Relaxed structures: Pd(001) on CaF2(111) (fluorite structure)

The metal film is strained to fit the substrate, and the learned potential PET-MAD placed it. DFT then relaxed the substrate's upper half and the film's two nearest planes, with the rest of the film rigid.

The substrate's slab alone (30 Ca and 60 F atoms), relaxed in r2SCAN+rVV10:
90
Lattice="7.6596 6.6334 0 -11.4894 6.6334 0 0 0 27.2453" pbc="T T F"
F -3.825 2.212 5.5
F 0.004 2.212 5.5
F -9.57 5.528 5.5
F -5.74 5.528 5.5
F -1.91 5.528 5.5
F 1.919 5.528 5.5
F 5.749 5.528 5.5
F -7.655 8.845 5.5
F -3.825 8.845 5.5
F 0.004 8.845 5.5
Ca -1.914 1.104 6.313
Ca -7.658 4.42 6.313
Ca -3.829 4.42 6.313
Ca 0.001 4.42 6.313
Ca 3.831 4.42 6.313
Ca -9.573 7.737 6.313
Ca -5.743 7.737 6.313
Ca -1.914 7.737 6.313
Ca 1.916 7.737 6.313
Ca -3.829 11.054 6.313
F -5.742 3.316 7.116
F -1.913 3.316 7.116
F 1.917 3.316 7.116
F -11.487 6.633 7.116
F -7.657 6.633 7.116
F -3.827 6.633 7.116
F 0.002 6.633 7.116
F 3.832 6.633 7.116
F -5.742 9.95 7.116
F -1.913 9.95 7.116
F -1.914 1.105 8.659
F -7.659 4.422 8.659
F -3.829 4.422 8.659
F 0.001 4.422 8.659
F 3.83 4.422 8.659
F -9.574 7.739 8.659
F -5.744 7.739 8.659
F -1.914 7.739 8.659
F 1.915 7.739 8.659
F -3.829 11.055 8.659
Ca 0 0 9.454
Ca -5.745 3.317 9.454
Ca -1.915 3.317 9.454
Ca 1.915 3.317 9.454
Ca -7.66 6.633 9.454
Ca -3.83 6.633 9.454
Ca 0 6.633 9.454
Ca 3.83 6.633 9.454
Ca -5.745 9.95 9.454
Ca -1.915 9.95 9.454
F -3.83 2.211 10.252
F 0 2.211 10.252
F -9.575 5.528 10.252
F -5.745 5.528 10.252
F -1.915 5.528 10.252
F 1.915 5.528 10.252
F 5.745 5.528 10.252
F -7.66 8.845 10.252
F -3.83 8.845 10.252
F 0 8.845 10.252
F -1.917 3.314 11.797
F 1.913 3.314 11.797
F -7.661 6.631 11.797
F -3.832 6.631 11.797
F -0.002 6.631 11.797
F 3.828 6.631 11.797
F 7.658 6.631 11.797
F -5.746 9.947 11.797
F -1.917 9.947 11.797
F 1.913 9.947 11.797
Ca -0.005 2.21 12.597
Ca -5.749 5.526 12.597
Ca -1.919 5.526 12.597
Ca 1.91 5.526 12.597
Ca 5.74 5.526 12.597
Ca -7.664 8.843 12.597
Ca -3.834 8.843 12.597
Ca -0.005 8.843 12.597
Ca 3.825 8.843 12.597
Ca -1.919 12.16 12.597
F -3.833 4.42 13.413
F -0.004 4.42 13.413
F 3.826 4.42 13.413
F -9.578 7.736 13.413
F -5.748 7.736 13.413
F -1.919 7.736 13.413
F 1.911 7.736 13.413
F 5.741 7.736 13.413
F -3.833 11.053 13.413
F -0.004 11.053 13.413

The strained film alone (68 Pd atoms), relaxed in r2SCAN+rVV10:
68
Lattice="7.6596 6.6334 0 -11.4894 6.6334 0 0 0 27.2453" pbc="T T F"
Pd -1.343 1.55 15.609
Pd 1.361 1.94 15.609
Pd -4.271 3.891 15.609
Pd -1.568 4.281 15.609
Pd 1.136 4.672 15.609
Pd 3.839 5.062 15.609
Pd -9.903 5.842 15.609
Pd -7.2 6.232 15.609
Pd -4.497 6.623 15.609
Pd -1.793 7.013 15.609
Pd 0.91 7.403 15.609
Pd 3.614 7.793 15.609
Pd -7.425 8.964 15.609
Pd -4.722 9.354 15.609
Pd -2.018 9.744 15.609
Pd 0.685 10.134 15.609
Pd -4.947 12.085 15.609
Pd 0.122 0.38 17.558
Pd -2.806 2.721 17.558
Pd -0.103 3.111 17.558
Pd 2.601 3.502 17.558
Pd -5.735 5.062 17.558
Pd -3.031 5.453 17.558
Pd -0.328 5.843 17.558
Pd 2.375 6.233 17.558
Pd 5.079 6.623 17.558
Pd -8.664 7.404 17.558
Pd -5.96 7.794 17.558
Pd -3.257 8.184 17.558
Pd -0.553 8.574 17.558
Pd 2.15 8.964 17.558
Pd -6.185 10.525 17.558
Pd -3.482 10.915 17.558
Pd -0.779 11.306 17.558
Pd -1.34 1.552 19.513
Pd 1.363 1.942 19.513
Pd -4.269 3.893 19.513
Pd -1.566 4.283 19.513
Pd 1.138 4.674 19.513
Pd 3.841 5.064 19.513
Pd -9.901 5.844 19.513
Pd -7.198 6.234 19.513
Pd -4.494 6.625 19.513
Pd -1.791 7.015 19.513
Pd 0.912 7.405 19.513
Pd 3.616 7.795 19.513
Pd -7.423 8.966 19.513
Pd -4.72 9.356 19.513
Pd -2.016 9.746 19.513
Pd 0.687 10.136 19.513
Pd -4.945 12.087 19.513
Pd 0.124 0.381 21.458
Pd -2.805 2.723 21.458
Pd -0.101 3.113 21.458
Pd 2.602 3.503 21.458
Pd -5.733 5.064 21.458
Pd -3.03 5.454 21.458
Pd -0.327 5.844 21.458
Pd 2.377 6.234 21.458
Pd 5.08 6.625 21.458
Pd -8.662 7.405 21.458
Pd -5.959 7.795 21.458
Pd -3.255 8.185 21.458
Pd -0.552 8.576 21.458
Pd 2.151 8.966 21.458
Pd -6.184 10.527 21.458
Pd -3.481 10.917 21.458
Pd -0.777 11.307 21.458
